Relaxed structures from a DFT study of the reaction Si-H* + CoCp2 → Si-Co(C5H5)* + CpH (ligand exchange on a hydrogen-ended surface) on Si(100)-(2×1), with one H on each dimer atom

They can include metastable forms and reference structures, such as a clean host or a free molecule. Learned potentials proposed many of the starting structures, and made any amorphous part.

A slab (C10CoH34Si56, net moment 1 μB), relaxed in r2SCAN+rVV10 with the first 32 atoms held:
101
Lattice="10.8715 0 0 0 10.8715 0 0 0 30" pbc="T T F"
H 0.806 0.806 6.005
H 6.239 0.804 6
H 1.912 1.912 6.005
H 7.35 1.914 6
H 3.524 3.524 6.005
H 8.957 3.522 6
H 4.63 4.63 6.005
H 10.068 4.632 6
H 0.804 6.239 6
H 6.242 6.242 6.005
H 7.348 7.348 6.005
H 1.914 7.35 6
H 3.522 8.957 6
H 8.959 8.959 6.005
H 4.632 10.068 6
H 10.066 10.066 6.005
Si 0 0 6.928
Si 5.436 0 6.928
Si 2.718 2.718 6.928
Si 8.154 2.718 6.928
Si 0 5.436 6.928
Si 5.436 5.436 6.928
Si 2.718 8.154 6.928
Si 8.154 8.154 6.928
Si 4.077 1.359 8.287
Si 9.513 1.359 8.287
Si 1.359 4.077 8.287
Si 6.795 4.077 8.287
Si 4.077 6.795 8.287
Si 9.513 6.795 8.287
Si 1.359 9.513 8.287
Si 6.795 9.513 8.287
Si 8.13 0.023 9.643
Si 5.459 2.695 9.643
Si 10.848 2.741 9.641
Si 8.177 5.412 9.641
Si 2.695 5.458 9.643
Si 0.023 8.131 9.643
Si 5.413 8.177 9.641
Si 2.741 10.849 9.641
Si 1.359 1.359 10.914
Si 4.077 4.076 10.918
Si 6.795 6.794 10.914
Si 9.512 9.513 10.917
Si 6.795 1.359 11.083
Si 9.512 4.076 11.081
Si 1.359 6.795 11.082
Si 4.077 9.513 11.081
Si 0.002 0 12.226
Si 2.716 2.717 12.228
Si 5.436 5.438 12.228
Si 8.153 8.151 12.227
Si 5.435 0 12.482
Si 8.154 2.719 12.482
Si 10.87 5.434 12.479
Si 2.719 8.155 12.479
Si 9.593 1.284 13.719
Si 3.996 1.434 13.72
Si 1.433 3.999 13.719
Si 6.719 4.157 13.721
Si 4.154 6.72 13.719
Si 9.435 6.869 13.718
Si 6.87 9.432 13.719
Si 1.285 9.59 13.718
Si 2.208 0.506 14.94
Si 0.509 2.211 14.939
Si 4.921 3.233 14.925
Si 3.221 4.933 14.931
Si 7.648 5.945 14.94
Si 5.942 7.644 14.94
Si 10.369 8.656 14.93
Si 8.67 10.356 14.92
H 2.585 0.123 16.334
H 0.131 2.593 16.334
H 5.294 2.859 16.32
H 2.849 5.305 16.33
H 8.03 5.568 16.335
H 5.56 8.021 16.335
H 10.74 8.286 16.33
H 8.297 10.73 16.316
H 5.623 0.172 16.581
H 7.986 2.528 16.593
C 5.602 0.159 17.662
C 7.989 2.546 17.674
H 9.521 0.985 18.179
H 4.047 1.675 18.161
H 6.464 4.096 18.163
H 7.169 9.5 18.157
C 4.764 0.939 18.488
C 8.811 1.722 18.521
C 7.199 3.38 18.496
C 6.428 10.204 18.504
Co 6.799 1.343 18.866
C 5.133 0.664 19.84
C 7.463 3.01 19.849
C 6.108 10.487 19.847
C 8.515 2.038 19.863
H 4.711 1.135 20.715
H 8.939 1.573 20.739
H 6.983 3.429 20.721
H 6.573 10.057 20.72

A slab (C10CoH34Si56, net moment 1 μB), relaxed in r2SCAN+rVV10 with the first 32 atoms held:
101
Lattice="10.8715 0 0 0 10.8715 0 0 0 30" pbc="T T F"
H 0.806 0.806 6.005
H 6.239 0.804 6
H 1.912 1.912 6.005
H 7.35 1.914 6
H 3.524 3.524 6.005
H 8.957 3.522 6
H 4.63 4.63 6.005
H 10.068 4.632 6
H 0.804 6.239 6
H 6.242 6.242 6.005
H 7.348 7.348 6.005
H 1.914 7.35 6
H 3.522 8.957 6
H 8.959 8.959 6.005
H 4.632 10.068 6
H 10.066 10.066 6.005
Si 0 0 6.928
Si 5.436 0 6.928
Si 2.718 2.718 6.928
Si 8.154 2.718 6.928
Si 0 5.436 6.928
Si 5.436 5.436 6.928
Si 2.718 8.154 6.928
Si 8.154 8.154 6.928
Si 4.077 1.359 8.287
Si 9.513 1.359 8.287
Si 1.359 4.077 8.287
Si 6.795 4.077 8.287
Si 4.077 6.795 8.287
Si 9.513 6.795 8.287
Si 1.359 9.513 8.287
Si 6.795 9.513 8.287
Si 8.131 0.023 9.643
Si 5.459 2.695 9.643
Si 10.848 2.741 9.641
Si 8.177 5.412 9.642
Si 2.695 5.458 9.643
Si 0.023 8.131 9.643
Si 5.413 8.177 9.642
Si 2.741 10.849 9.641
Si 1.359 1.359 10.914
Si 4.077 4.076 10.918
Si 6.795 6.795 10.914
Si 9.512 9.513 10.918
Si 6.795 1.359 11.083
Si 9.512 4.076 11.081
Si 1.359 6.795 11.082
Si 4.077 9.513 11.081
Si 0.002 0.001 12.227
Si 2.716 2.717 12.228
Si 5.437 5.438 12.228
Si 8.153 8.152 12.228
Si 5.435 0 12.482
Si 8.154 2.718 12.482
Si -0.001 5.435 12.48
Si 2.719 8.155 12.48
Si 9.593 1.284 13.719
Si 3.997 1.434 13.72
Si 1.434 3.999 13.72
Si 6.72 4.157 13.72
Si 4.154 6.72 13.72
Si 9.435 6.869 13.719
Si 6.869 9.432 13.72
Si 1.284 9.59 13.719
Si 2.209 0.506 14.94
Si 0.509 2.211 14.94
Si 4.922 3.231 14.924
Si 3.222 4.932 14.932
Si 7.647 5.945 14.94
Si 5.942 7.645 14.94
Si 10.368 8.657 14.931
Si 8.668 10.357 14.922
H 2.586 0.124 16.335
H 0.132 2.593 16.335
H 5.297 2.854 16.317
H 2.85 5.304 16.331
H 8.029 5.568 16.335
H 5.56 8.022 16.335
H 10.739 8.286 16.331
H 8.293 10.734 16.316
H 5.578 0.133 16.584
H 8.009 2.568 16.588
C 5.57 0.126 17.664
C 8.013 2.579 17.668
H 9.487 0.983 18.186
H 4.087 1.706 18.178
H 6.421 4.053 18.174
H 7.178 9.533 18.173
C 4.8 0.964 18.503
C 8.778 1.727 18.516
C 7.167 3.345 18.503
C 6.43 10.236 18.507
Co 6.794 1.349 18.877
C 5.11 0.646 19.873
C 8.497 2.063 19.882
C 7.483 3.041 19.875
C 6.095 10.51 19.874
H 4.676 1.118 20.741
H 7.004 3.473 20.74
H 6.569 10.076 20.741
H 8.93 1.594 20.751

A slab (C10CoH34Si56, net moment 1 μB), relaxed in r2SCAN+rVV10 with the first 32 atoms held:
101
Lattice="10.8715 0 0 0 10.8715 0 0 0 30" pbc="T T F"
H 0.806 0.806 6.005
H 6.239 0.804 6
H 1.912 1.912 6.005
H 7.35 1.914 6
H 3.524 3.524 6.005
H 8.957 3.522 6
H 4.63 4.63 6.005
H 10.068 4.632 6
H 0.804 6.239 6
H 6.242 6.242 6.005
H 7.348 7.348 6.005
H 1.914 7.35 6
H 3.522 8.957 6
H 8.959 8.959 6.005
H 4.632 10.068 6
H 10.066 10.066 6.005
Si 0 0 6.928
Si 5.436 0 6.928
Si 2.718 2.718 6.928
Si 8.154 2.718 6.928
Si 0 5.436 6.928
Si 5.436 5.436 6.928
Si 2.718 8.154 6.928
Si 8.154 8.154 6.928
Si 4.077 1.359 8.287
Si 9.513 1.359 8.287
Si 1.359 4.077 8.287
Si 6.795 4.077 8.287
Si 4.077 6.795 8.287
Si 9.513 6.795 8.287
Si 1.359 9.513 8.287
Si 6.795 9.513 8.287
Si 8.13 0.022 9.643
Si 5.459 2.693 9.641
Si 10.849 2.742 9.642
Si 8.177 5.414 9.642
Si 2.694 5.458 9.642
Si 0.022 8.131 9.642
Si 5.413 8.177 9.643
Si 2.743 10.849 9.641
Si 1.363 1.36 10.914
Si 4.075 4.073 10.914
Si 6.796 6.796 10.917
Si 9.512 9.512 10.918
Si 6.793 1.357 11.083
Si 9.512 4.079 11.081
Si 1.357 6.795 11.081
Si 4.078 9.514 11.083
Si 0.005 0 12.222
Si 2.719 2.717 12.232
Si 5.436 5.431 12.221
Si 8.153 8.154 12.235
Si 5.434 0.001 12.488
Si 8.152 2.719 12.476
Si -0.001 5.437 12.483
Si 2.716 8.156 12.477
Si 9.595 1.286 13.706
Si 3.999 1.437 13.73
Si 1.434 4.001 13.723
Si 6.714 4.15 13.717
Si 4.149 6.712 13.705
Si 9.436 6.872 13.727
Si 6.871 9.436 13.73
Si 1.285 9.593 13.719
Si 2.206 0.51 14.942
Si 0.504 2.211 14.935
Si 4.926 3.231 14.941
Si 3.225 4.932 14.934
Si 7.643 5.937 14.935
Si 5.935 7.632 14.925
Si 10.369 8.666 14.937
Si 8.673 10.375 14.927
H 2.573 0.134 16.34
H 0.116 2.585 16.329
H 5.301 2.861 16.339
H 2.851 5.32 16.328
H 8.01 5.563 16.335
H 5.537 7.984 16.321
H 10.742 8.297 16.337
H 8.316 10.775 16.321
H 5.704 10.547 16.471
H 8.057 8.278 17.218
C 5.538 10.745 17.52
H 6.985 1.509 17.963
H 3.94 9.259 18.043
C 6.202 0.847 18.298
C 7.899 8.443 18.273
C 4.593 10.058 18.36
H 6.264 6.979 18.742
H 9.358 10.054 18.76
C 6.942 7.744 19.09
C 8.595 9.363 19.085
Co 6.527 9.78 19.061
C 5.733 0.704 19.638
C 4.684 10.6 19.658
C 7.04 8.244 20.404
C 8.009 9.299 20.386
H 6.078 1.272 20.489
H 4.131 10.28 20.526
H 6.438 7.951 21.249
H 8.286 9.912 21.231

A slab (C10CoH34Si56, net moment 1 μB), relaxed in r2SCAN+rVV10 with the first 32 atoms held:
101
Lattice="10.8715 0 0 0 10.8715 0 0 0 30" pbc="T T F"
H 0.806 0.806 6.006
H 6.239 0.804 6
H 1.912 1.912 6.006
H 7.35 1.914 6
H 3.524 3.524 6.006
H 8.957 3.522 6
H 4.63 4.63 6.006
H 10.068 4.632 6
H 0.804 6.239 6
H 6.242 6.242 6.006
H 7.348 7.348 6.006
H 1.914 7.35 6
H 3.522 8.957 6
H 8.959 8.959 6.006
H 4.632 10.068 6
H 10.066 10.066 6.006
Si 0 0 6.928
Si 5.436 0 6.928
Si 2.718 2.718 6.928
Si 8.154 2.718 6.928
Si 0 5.436 6.928
Si 5.436 5.436 6.928
Si 2.718 8.154 6.928
Si 8.154 8.154 6.928
Si 4.077 1.359 8.287
Si 9.513 1.359 8.287
Si 1.359 4.077 8.287
Si 6.795 4.077 8.287
Si 4.077 6.795 8.287
Si 9.513 6.795 8.287
Si 1.359 9.513 8.287
Si 6.795 9.513 8.287
Si 8.131 0.023 9.643
Si 5.459 2.695 9.643
Si 10.848 2.741 9.642
Si 8.177 5.413 9.642
Si 2.695 5.459 9.643
Si 0.023 8.131 9.643
Si 5.413 8.177 9.642
Si 2.741 10.849 9.642
Si 1.359 1.359 10.915
Si 4.078 4.076 10.918
Si 6.795 6.795 10.914
Si 9.512 9.513 10.918
Si 6.795 1.359 11.084
Si 9.512 4.077 11.081
Si 1.359 6.795 11.083
Si 4.077 9.513 11.081
Si 0.002 0.001 12.228
Si 2.716 2.718 12.227
Si 5.436 5.438 12.227
Si 8.153 8.152 12.228
Si 5.436 -0.001 12.482
Si 8.155 2.718 12.482
Si -0.001 5.435 12.48
Si 2.719 8.155 12.48
Si 9.593 1.284 13.721
Si 3.997 1.434 13.72
Si 1.433 3.999 13.719
Si 6.72 4.158 13.719
Si 4.155 6.721 13.719
Si 9.435 6.87 13.72
Si 6.87 9.433 13.721
Si 1.284 9.59 13.72
Si 2.209 0.507 14.94
Si 0.51 2.212 14.941
Si 4.921 3.234 14.921
Si 3.221 4.934 14.931
Si 7.647 5.945 14.94
Si 5.942 7.644 14.94
Si 10.368 8.657 14.932
Si 8.668 10.357 14.926
H 2.586 0.124 16.335
H 0.133 2.595 16.335
H 5.295 2.861 16.316
H 2.85 5.304 16.331
H 8.029 5.567 16.335
H 5.56 8.021 16.335
H 10.741 8.285 16.331
H 8.294 10.731 16.321
H 5.608 0.177 16.582
H 7.963 2.563 16.59
C 5.592 0.162 17.662
C 7.981 2.564 17.671
H 4.067 1.736 18.146
H 9.525 1.036 18.161
H 6.413 4.089 18.178
H 7.113 9.491 18.176
C 4.77 0.998 18.499
C 8.809 1.772 18.492
C 7.152 3.38 18.52
C 6.375 10.209 18.496
Co 6.774 1.372 18.867
C 5.041 0.68 19.847
C 8.442 2.04 19.848
C 6.092 10.583 19.848
C 7.474 3.092 19.863
H 4.608 1.149 20.715
H 8.863 1.559 20.719
H 7.009 3.517 20.739
H 6.561 10.164 20.726

A slab (C5CoH28Si56, net moment 1 μB), relaxed in r2SCAN+rVV10 with the first 32 atoms held:
90
Lattice="10.8715 0 0 0 10.8715 0 0 0 30" pbc="T T F"
H 0.806 0.806 6.005
H 6.239 0.804 6
H 1.912 1.912 6.005
H 7.35 1.914 6
H 3.524 3.524 6.005
H 8.957 3.522 6
H 4.63 4.63 6.005
H 10.068 4.632 6
H 0.804 6.239 6
H 6.242 6.242 6.005
H 7.348 7.348 6.005
H 1.914 7.35 6
H 3.522 8.957 6
H 8.959 8.959 6.005
H 4.632 10.068 6
H 10.066 10.066 6.005
Si 0 0 6.928
Si 5.436 0 6.928
Si 2.718 2.718 6.928
Si 8.154 2.718 6.928
Si 0 5.436 6.928
Si 5.436 5.436 6.928
Si 2.718 8.154 6.928
Si 8.154 8.154 6.928
Si 4.077 1.359 8.287
Si 9.513 1.359 8.287
Si 1.359 4.077 8.287
Si 6.795 4.077 8.287
Si 4.077 6.795 8.287
Si 9.513 6.795 8.287
Si 1.359 9.513 8.287
Si 6.795 9.513 8.287
Si 8.134 0.012 9.647
Si 5.458 2.704 9.639
Si 10.85 2.736 9.64
Si 8.184 5.403 9.633
Si 2.696 5.461 9.643
Si 5.418 8.175 9.64
Si 2.732 10.852 9.64
Si 0.014 8.141 9.662
Si 1.342 1.35 10.928
Si 4.074 4.079 10.922
Si 6.795 6.772 10.899
Si 9.473 9.49 10.964
Si 6.797 1.364 11.063
Si 9.52 4.071 11.074
Si 1.379 6.807 11.09
Si 4.079 9.526 11.065
Si 2.708 2.721 12.228
Si 5.446 5.439 12.228
Si 8.103 8.101 12.278
Si 10.847 10.867 12.261
Si 5.416 0.036 12.454
Si 8.158 2.706 12.471
Si 0.012 5.433 12.462
Si 2.767 8.165 12.49
Si 3.995 1.454 13.725
Si 1.463 4.037 13.715
Si 6.731 4.139 13.699
Si 4.259 6.782 13.742
Si 9.447 6.827 13.721
Si 6.867 9.511 13.675
Si 1.31 9.59 13.716
Si 9.603 1.333 13.77
Si 8.718 10.3 14.76
Si 2.202 0.525 14.94
Si 4.923 3.265 14.919
Si 3.254 4.994 14.907
Si 10.398 8.622 14.9
Si 0.538 2.265 14.957
Si 7.722 5.848 14.967
Si 5.983 7.465 15.276
Co 6.968 9.44 15.99
H 2.572 0.145 16.338
H 5.297 2.925 16.326
H 2.868 5.341 16.309
H 8.175 5.368 16.309
H 10.726 8.293 16.321
H 4.964 0.658 16.43
H 0.18 2.635 16.359
H 5.323 6.934 16.526
C 5.686 0.028 16.92
H 7.543 1.259 16.883
C 7.052 0.332 17.14
H 4.495 9.088 17.416
C 5.442 9.603 17.433
C 7.654 10.092 17.827
C 6.656 9.105 18.009
H 8.683 10.029 18.144
H 6.782 8.143 18.481

A slab (C5CoH28Si56, net moment 1 μB), relaxed in r2SCAN+rVV10 with the first 32 atoms held:
90
Lattice="10.8715 0 0 0 10.8715 0 0 0 30" pbc="T T F"
H 0.806 0.806 6.005
H 6.239 0.804 6
H 1.912 1.912 6.005
H 7.35 1.914 6
H 3.524 3.524 6.005
H 8.957 3.522 6
H 4.63 4.63 6.005
H 10.068 4.632 6
H 0.804 6.239 6
H 6.242 6.242 6.005
H 7.348 7.348 6.005
H 1.914 7.35 6
H 3.522 8.957 6
H 8.959 8.959 6.005
H 4.632 10.068 6
H 10.066 10.066 6.005
Si 0 0 6.928
Si 5.436 0 6.928
Si 2.718 2.718 6.928
Si 8.154 2.718 6.928
Si 0 5.436 6.928
Si 5.436 5.436 6.928
Si 2.718 8.154 6.928
Si 8.154 8.154 6.928
Si 4.077 1.359 8.287
Si 9.513 1.359 8.287
Si 1.359 4.077 8.287
Si 6.795 4.077 8.287
Si 4.077 6.795 8.287
Si 9.513 6.795 8.287
Si 1.359 9.513 8.287
Si 6.795 9.513 8.287
Si 5.461 2.694 9.645
Si 10.849 2.741 9.639
Si 8.178 5.409 9.638
Si 2.694 5.46 9.646
Si 5.411 8.176 9.637
Si 2.741 10.848 9.638
Si 8.135 0.02 9.651
Si 0.018 8.137 9.651
Si 1.36 1.36 10.908
Si 4.078 4.078 10.918
Si 6.792 6.791 10.902
Si 9.513 9.514 10.945
Si 6.797 1.359 11.089
Si 9.513 4.075 11.078
Si 1.356 6.798 11.087
Si 4.077 9.513 11.074
Si 2.716 2.717 12.225
Si 5.439 5.438 12.228
Si 8.137 8.142 12.237
Si 0.009 0.014 12.251
Si 8.159 2.722 12.489
Si 10.869 5.429 12.482
Si 2.728 8.154 12.482
Si 5.429 10.868 12.48
Si 9.589 1.295 13.745
Si 4.001 1.44 13.719
Si 1.437 3.998 13.72
Si 6.72 4.159 13.725
Si 4.156 6.715 13.725
Si 9.419 6.848 13.723
Si 6.849 9.429 13.725
Si 1.323 9.608 13.73
Si 10.317 8.722 14.798
Si 4.93 3.227 14.936
Si 3.224 4.927 14.937
Si 8.657 10.349 14.892
Si 2.223 0.525 14.961
Si 0.515 2.22 14.956
Si 7.635 5.943 14.961
Si 5.932 7.646 14.956
H 5.306 2.846 16.332
H 2.846 5.304 16.333
H 2.617 0.15 16.353
H 0.165 2.62 16.354
H 8.015 5.56 16.356
H 5.55 8.021 16.352
H 10.465 8.375 16.4
Co 9.428 9.513 16.853
H 9.058 1.379 17.423
C 9.235 0.414 17.873
H 0.585 0.335 18.033
H 7.152 10.479 18.16
C 10.498 10.745 18.211
C 8.216 10.341 18.267
C 8.872 9.223 18.846
C 10.273 9.458 18.783
H 0.169 8.774 19.114
H 8.397 8.329 19.221

A slab (C5CoH28Si56, net moment 1 μB), relaxed in r2SCAN+rVV10 with the first 32 atoms held:
90
Lattice="10.8715 0 0 0 10.8715 0 0 0 30" pbc="T T F"
H 0.806 0.806 6.006
H 6.239 0.804 6
H 1.912 1.912 6.006
H 7.35 1.914 6
H 3.524 3.524 6.006
H 8.957 3.522 6
H 4.63 4.63 6.006
H 10.068 4.632 6
H 0.804 6.239 6
H 6.242 6.242 6.006
H 7.348 7.348 6.006
H 1.914 7.35 6
H 3.522 8.957 6
H 8.959 8.959 6.006
H 4.632 10.068 6
H 10.066 10.066 6.006
Si 0 0 6.928
Si 5.436 0 6.928
Si 2.718 2.718 6.928
Si 8.154 2.718 6.928
Si 0 5.436 6.928
Si 5.436 5.436 6.928
Si 2.718 8.154 6.928
Si 8.154 8.154 6.928
Si 4.077 1.359 8.287
Si 9.513 1.359 8.287
Si 1.359 4.077 8.287
Si 6.795 4.077 8.287
Si 4.077 6.795 8.287
Si 9.513 6.795 8.287
Si 1.359 9.513 8.287
Si 6.795 9.513 8.287
Si 5.461 2.694 9.645
Si 10.849 2.742 9.639
Si 8.178 5.41 9.638
Si 2.694 5.461 9.646
Si 5.411 8.177 9.637
Si 2.741 10.849 9.638
Si 8.136 0.02 9.651
Si 0.018 8.137 9.651
Si 1.36 1.36 10.908
Si 4.078 4.078 10.917
Si 6.792 6.791 10.902
Si 9.513 9.515 10.945
Si 6.797 1.359 11.089
Si 9.513 4.075 11.078
Si 1.356 6.798 11.087
Si 4.077 9.513 11.074
Si 2.717 2.717 12.224
Si 5.439 5.438 12.228
Si 8.137 8.143 12.237
Si 0.009 0.015 12.251
Si 8.159 2.723 12.489
Si 10.869 5.43 12.482
Si 2.728 8.154 12.482
Si 5.429 10.869 12.48
Si 9.589 1.296 13.745
Si 4.002 1.44 13.718
Si 1.438 3.999 13.718
Si 6.72 4.159 13.724
Si 4.156 6.715 13.724
Si 9.419 6.849 13.724
Si 6.849 9.429 13.725
Si 1.322 9.608 13.731
Si 10.315 8.723 14.799
Si 4.93 3.227 14.935
Si 3.224 4.927 14.936
Si 8.656 10.351 14.892
Si 2.224 0.526 14.959
Si 0.515 2.221 14.954
Si 7.634 5.943 14.961
Si 5.932 7.646 14.956
H 5.306 2.846 16.331
H 2.845 5.304 16.332
H 2.619 0.152 16.352
H 0.166 2.623 16.351
H 8.014 5.56 16.355
H 5.549 8.02 16.352
H 10.462 8.375 16.403
Co 9.433 9.521 16.855
H 9.047 1.389 17.393
C 9.24 0.433 17.853
H 0.593 0.375 17.978
H 7.169 10.484 18.185
C 10.514 10.779 18.178
C 8.237 10.356 18.276
C 10.31 9.499 18.772
C 8.912 9.252 18.86
H 0.216 8.827 19.099
H 8.451 8.361 19.257

A slab (C5CoH28Si56, net moment 3 μB), relaxed in r2SCAN+rVV10 with the first 32 atoms held:
90
Lattice="10.8715 0 0 0 10.8715 0 0 0 30" pbc="T T F"
H 0.806 0.806 6.006
H 6.239 0.804 6
H 1.912 1.912 6.006
H 7.35 1.914 6
H 3.524 3.524 6.006
H 8.957 3.522 6
H 4.63 4.63 6.006
H 10.068 4.632 6
H 0.804 6.239 6
H 6.242 6.242 6.006
H 7.348 7.348 6.006
H 1.914 7.35 6
H 3.522 8.957 6
H 8.959 8.959 6.006
H 4.632 10.068 6
H 10.066 10.066 6.006
Si 0 0 6.928
Si 5.436 0 6.928
Si 2.718 2.718 6.928
Si 8.154 2.718 6.928
Si 0 5.436 6.928
Si 5.436 5.436 6.928
Si 2.718 8.154 6.928
Si 8.154 8.154 6.928
Si 4.077 1.359 8.287
Si 9.513 1.359 8.287
Si 1.359 4.077 8.287
Si 6.795 4.077 8.287
Si 4.077 6.795 8.287
Si 9.513 6.795 8.287
Si 1.359 9.513 8.287
Si 6.795 9.513 8.287
Si 8.13 0.024 9.644
Si 5.459 2.695 9.643
Si 10.849 2.742 9.645
Si 8.179 5.41 9.642
Si 2.693 5.46 9.645
Si 0.022 8.132 9.643
Si 5.412 8.177 9.644
Si 2.743 10.848 9.642
Si 1.362 1.358 10.915
Si 4.076 4.077 10.917
Si 6.795 6.791 10.914
Si 9.513 9.513 10.917
Si 6.794 1.362 11.084
Si 9.513 4.079 11.087
Si 1.356 6.797 11.086
Si 4.075 9.512 11.086
Si 0.002 0.002 12.23
Si 2.717 2.719 12.233
Si 5.435 5.436 12.232
Si 8.153 8.15 12.226
Si 8.156 2.717 12.486
Si 10.868 5.443 12.491
Si 2.71 8.157 12.489
Si 5.439 10.87 12.483
Si 9.58 1.268 13.719
Si 4 1.432 13.723
Si 1.433 4.002 13.726
Si 6.721 4.156 13.726
Si 4.152 6.721 13.722
Si 9.433 6.886 13.734
Si 6.893 9.449 13.715
Si 1.269 9.59 13.733
Si 2.207 0.511 14.942
Si 0.496 2.21 14.936
Si 4.928 3.225 14.935
Si 3.225 4.931 14.942
Si 7.639 5.954 14.943
Si 5.941 7.665 14.928
Si 10.335 8.691 14.958
Si 8.634 10.404 15.012
H 2.593 0.138 16.338
H 0.12 2.585 16.334
H 5.305 2.841 16.331
H 2.854 5.305 16.34
H 8.009 5.578 16.342
H 5.554 8.038 16.324
H 10.741 8.28 16.338
Co 7.516 0.21 16.891
H 5.079 10.585 18.292
H 6.999 8.705 18.488
C 6.128 10.763 18.477
H 6.254 2.122 18.629
C 7.14 9.77 18.596
C 6.747 1.163 18.665
C 8.129 0.946 18.902
C 8.371 10.424 18.865
H 8.873 1.714 19.049
H 9.331 9.945 18.974
